Relaxed surfaces of Ti5Mg4N9 (C2/m)

Miller indices refer to the conventional cell with roughly a = 10.0 Å, b = 3.0 Å, c = 12.8 Å, beta = 115.2°. A slab's termination, or an adsorbate's site, needn't be the most stable one. Unless it was free, the lattice is the bulk crystal's, which may come from another functional.

A (10-3) slab (20 Mg, 45 N and 25 Ti atoms), relaxed in r2SCAN:
90
Lattice="3.004 0 0 0 27.2787 0 0 0 23.3499" pbc="T T F"
N 0 6.09 7.317
Mg 1.502 10.578 7.333
N 0 12.195 7.313
Mg 1.502 4.494 7.362
N 0 8.941 7.437
Mg 1.502 16.654 7.361
N 0 18.268 7.357
Mg 1.502 22.667 7.398
N 0 27.191 7.436
N 0 2.811 7.451
Ti 1.502 7.446 7.497
Ti 1.502 13.533 7.515
N 0 15.038 7.47
N 0 21.096 7.496
N 0 24.312 7.484
Ti 1.502 1.428 7.591
Ti 1.502 19.609 7.568
Ti 1.502 25.69 7.627
N 1.502 7.557 9.435
N 1.502 1.494 9.5
Mg 0 5.972 9.523
Ti 0 9.061 9.453
Mg 0 12.033 9.509
N 1.502 13.631 9.453
Ti 0 15.147 9.48
Mg 0 18.084 9.523
N 1.502 19.681 9.535
Ti 0 3.009 9.57
N 1.502 4.388 9.582
N 1.502 10.458 9.559
N 1.502 16.525 9.596
Ti 0 21.208 9.552
N 1.502 22.659 9.581
Ti 0 24.097 9.613
N 1.502 25.64 9.563
Mg 0 27.22 9.647
N 0 2.996 11.627
Mg 1.502 7.477 11.621
N 0 9.067 11.583
Ti 1.502 10.494 11.621
Mg 1.502 13.539 11.591
Mg 1.502 1.416 11.729
Ti 1.502 4.446 11.675
N 0 5.896 11.723
N 0 11.936 11.698
N 0 15.126 11.667
Ti 1.502 16.59 11.676
N 0 18.086 11.675
Ti 1.502 19.582 11.674
N 0 21.046 11.683
N 0 24.235 11.652
Ti 1.502 25.678 11.729
Mg 1.502 22.633 11.759
N 0 27.105 11.767
Mg 0 8.952 13.703
Ti 0 12.075 13.737
Mg 0 2.921 13.827
N 1.502 4.505 13.768
Ti 0 5.884 13.78
N 1.502 7.398 13.849
N 1.502 10.532 13.787
N 1.502 13.512 13.769
Ti 0 14.964 13.798
N 1.502 16.491 13.814
Mg 0 18.087 13.826
N 1.502 19.647 13.754
Mg 0 24.138 13.841
N 1.502 25.714 13.791
N 1.502 1.336 13.915
Ti 0 21.024 13.87
N 1.502 22.54 13.897
Ti 0 27.111 13.897
Ti 1.502 10.482 15.722
Ti 1.502 7.465 15.759
Ti 1.502 16.563 15.782
Ti 1.502 22.638 15.835
Ti 1.502 1.447 15.853
N 0 6.082 15.899
N 0 8.98 15.914
N 0 11.86 15.866
N 0 15.075 15.853
N 0 21.134 15.88
N 0 27.231 15.913
N 0 2.803 16.033
Mg 1.502 4.399 15.988
Mg 1.502 13.504 15.952
N 0 17.904 15.993
Mg 1.502 19.517 15.989
N 0 23.976 16.037
Mg 1.502 25.593 16.017

A (310) slab (20 Mg, 45 N and 25 Ti atoms), relaxed in r2SCAN:
90
Lattice="6.759 0 0 2.6578 12.0926 0 0 0 23.3522" pbc="T T F"
N 5.917 2.091 7.342
N 7.242 4.788 7.318
N 7.237 11.474 7.34
Mg 6.684 0.021 7.372
N 2.052 0.635 7.45
Mg 1.27 2.711 7.361
N 3.39 3.35 7.448
Mg 2.626 5.384 7.362
N 5.921 8.703 7.352
Mg 8.007 9.421 7.375
Ti 4.044 1.358 7.534
Ti 5.368 4.009 7.526
N 4.711 6.094 7.455
N 1.949 7.398 7.483
Ti 4.052 8.103 7.534
N 3.388 10.034 7.466
Ti 5.36 10.812 7.54
Ti 6.688 6.675 7.558
Ti 1.951 0.727 9.542
N 3.958 1.392 9.469
Mg 6.05 2.016 9.55
Ti 3.286 3.409 9.532
N 5.296 4.072 9.47
Mg 7.398 4.668 9.532
N 6.727 6.722 9.512
Ti 1.96 7.374 9.505
N 3.973 8.054 9.479
Ti 3.257 10.118 9.524
N 5.289 10.796 9.467
N 1.369 2.669 9.58
N 2.685 5.392 9.589
Ti 4.674 6.05 9.597
Mg 6.046 8.781 9.567
N 8.125 9.388 9.615
Mg 7.372 11.433 9.553
N 2.69 12.067 9.591
N 1.958 0.707 11.607
N 3.293 3.399 11.617
N 1.976 7.375 11.643
N 3.287 10.108 11.614
Ti 0 0 11.676
Mg 4.045 1.336 11.676
N 6.13 1.984 11.738
Ti 1.337 2.713 11.696
Mg 5.383 3.976 11.665
N 7.441 4.718 11.709
Ti 2.709 5.405 11.686
N 4.708 6.046 11.676
Ti 6.708 6.687 11.667
Mg 4.034 8.116 11.687
N 6.124 8.693 11.735
Ti 8.079 9.379 11.656
Mg 5.371 10.756 11.677
N 7.459 11.386 11.745
N 1.292 2.705 13.737
N 6.727 0.025 13.762
Mg 2.045 0.659 13.799
Ti 6.159 1.974 13.828
Mg 3.37 3.312 13.785
Ti 7.457 4.719 13.848
N 2.69 5.371 13.84
Ti 4.743 6.043 13.755
N 6.732 6.7 13.763
Mg 2.019 7.424 13.82
Ti 6.131 8.683 13.82
N 8.048 9.423 13.772
Mg 3.366 10.077 13.802
Ti 7.466 11.365 13.81
N 4.128 1.296 13.885
N 5.444 4.039 13.873
N 4.121 8.021 13.882
N 5.459 10.7 13.883
Ti 4.057 1.28 15.812
Ti 5.365 3.989 15.818
Ti 2.729 5.418 15.794
Ti 4.049 8.084 15.827
Ti 5.373 10.735 15.819
N 6.029 2.058 15.886
N 7.468 4.694 15.869
N 4.705 5.998 15.898
N 6.027 8.742 15.905
N 7.364 11.458 15.902
N 2.179 0.618 16.012
Mg 1.41 2.672 15.978
N 3.496 3.389 16
Mg 6.79 6.708 15.99
N 2.175 7.304 16.035
Mg 8.147 9.382 15.992
N 3.499 10.002 16.01
Mg 2.733 12.072 15.98
